Relaxed crystal structures

CuFeCrO3 (P-1), relaxed in r2SCAN+U:
{"group": "P-1", "cell": {"a": 3.016, "b": 5.603, "c": 8.262, "alpha": 104.2, "beta": 90.53, "gamma": 95.35}, "sites": [["Cu", "2i", 0.2142, 0.2911, 0.4966], ["Fe", "2i", 0.3358, 0.0405, 0.8054], ["Cr", "2i", 0.2329, 0.4561, 0.1464], ["O", "2i", 0.1922, 0.1923, 0.2664], ["O", "2i", 0.2327, 0.3537, 0.725], ["O", "2i", 0.3022, 0.707, 0.0059]]}

CuFeCrO3 (P-3), relaxed in r2SCAN+U:
{"group": "P-3", "cell": {"a": 5.03, "c": 28.294}, "sites": [["Cr", "2d", "1/3", "2/3", 0.0072], ["Cr", "2c", 0, 0, 0.0722], ["Cr", "2d", "2/3", "1/3", 0.0864], ["Cr", "2d", "1/3", "2/3", 0.1524], ["Cr", "2c", 0, 0, 0.1653], ["Fe", "2d", "2/3", "1/3", 0.2276], ["Fe", "2d", "1/3", "2/3", 0.2512], ["Fe", "2c", 0, 0, 0.3153], ["Fe", "2d", "2/3", "1/3", 0.3273], ["Fe", "2d", "1/3", "2/3", 0.3892], ["O", "6g", 0.3625, 0.333, 0.0396], ["O", "6g", 0.3046, -0.0006, 0.119], ["O", "6g", 0.0303, 0.6692, 0.1983], ["O", "6g", 0.9738, 0.3287, 0.2803], ["O", "6g", 0.689, 0.0104, 0.3622], ["Cu", "6g", 0.3336, 0.188, 0.4295], ["Cu", "1b", 0, 0, 0.5], ["Cu", "3f", 0.5, 0, 0.5]]}

CuFeCrO3 (P-1), relaxed in r2SCAN+U:
{"group": "P-1", "cell": {"a": 5.054, "b": 5.061, "c": 33.511, "alpha": 92.19, "beta": 87.25, "gamma": 120.06}, "sites": [["Cr", "2i", 0.3318, 0.6674, 0.0061], ["Cr", "2i", 0.9842, 0.0075, 0.0609], ["Cr", "2i", 0.648, 0.3424, 0.0729], ["Fe", "2i", 0.3011, 0.6823, 0.1249], ["Fe", "2i", 0.9629, 0.0177, 0.1445], ["Fe", "2i", 0.6187, 0.3583, 0.1935], ["Fe", "2i", 0.2808, 0.6896, 0.2122], ["Fe", "2i", 0.9157, 0.0249, 0.2642], ["Fe", "2i", 0.5929, 0.3267, 0.2757], ["Cr", "2i", 0.1992, -0.0291, 0.3485], ["Cr", "2i", 0.8695, 0.3085, 0.3497], ["Cr", "2i", 0.5295, 0.6437, 0.3488], ["O", "2i", 0.3541, 0.3376, 0.0334], ["O", "2i", 0.658, 0.0337, 0.0334], ["O", "2i", 0.9622, 0.6415, 0.0334], ["O", "2i", 0.2811, 0.0161, 0.1], ["O", "2i", 0.9702, 0.3148, 0.1001], ["O", "2i", 0.6712, 0.7056, 0.1], ["O", "2i", 0.9835, 0.6854, 0.1685], ["O", "2i", 0.2932, 0.3824, 0.1686], ["O", "2i", 0.5932, 0.9917, 0.1688], ["O", "2i", 0.9157, 0.3579, 0.2361], ["O", "2i", 0.599, 0.6623, 0.2389], ["O", "2i", 0.2895, 0.0411, 0.2386], ["O", "2i", 0.5556, -0.0156, 0.3162], ["O", "2i", 0.865, 0.6331, 0.3169], ["O", "2i", 0.2002, 0.2872, 0.3151], ["O", "2i", 0.8594, -0.0211, 0.3797], ["O", "2i", 0.1947, 0.6471, 0.3801], ["O", "2i", 0.5194, 0.3072, 0.3792], ["Cu", "2i", 0.3328, 0.6587, 0.4386], ["Cu", "2i", 0.8492, 0.1422, 0.4386], ["Cu", "2i", 0.367, 0.1766, 0.4382], ["Cu", "2i", 0.8499, 0.6604, 0.4405], ["Cu", "1b", 0, 0, 0.5], ["Cu", "1f", 0.5, 0, 0.5], ["Cu", "1g", 0, 0.5, 0.5], ["Cu", "1h", 0.5, 0.5, 0.5]]}

CuFeCrO3 (P21/m), relaxed in r2SCAN+U:
{"group": "P2_1/m", "cell": {"a": 5.92, "b": 2.97, "c": 14.909, "beta": 91.18}, "sites": [["Cu", "2e", 0.063, 0.25, 0.0839], ["Cu", "2e", 0.8186, 0.25, 0.7633], ["Fe", "2e", 0.1201, 0.25, 0.5808], ["Fe", "2e", 0.6242, 0.25, 0.5914], ["Cr", "2e", 0.4362, 0.25, 0.9172], ["Cr", "2e", 0.69, 0.25, 0.2506], ["O", "2e", 0.103, 0.25, 0.7165], ["O", "2e", 0.162, 0.25, 0.4473], ["O", "2e", 0.3571, 0.25, 0.0466], ["O", "2e", 0.5159, 0.25, 0.7883], ["O", "2e", 0.5997, 0.25, 0.3797], ["O", "2e", 0.7679, 0.25, 0.1201]]}
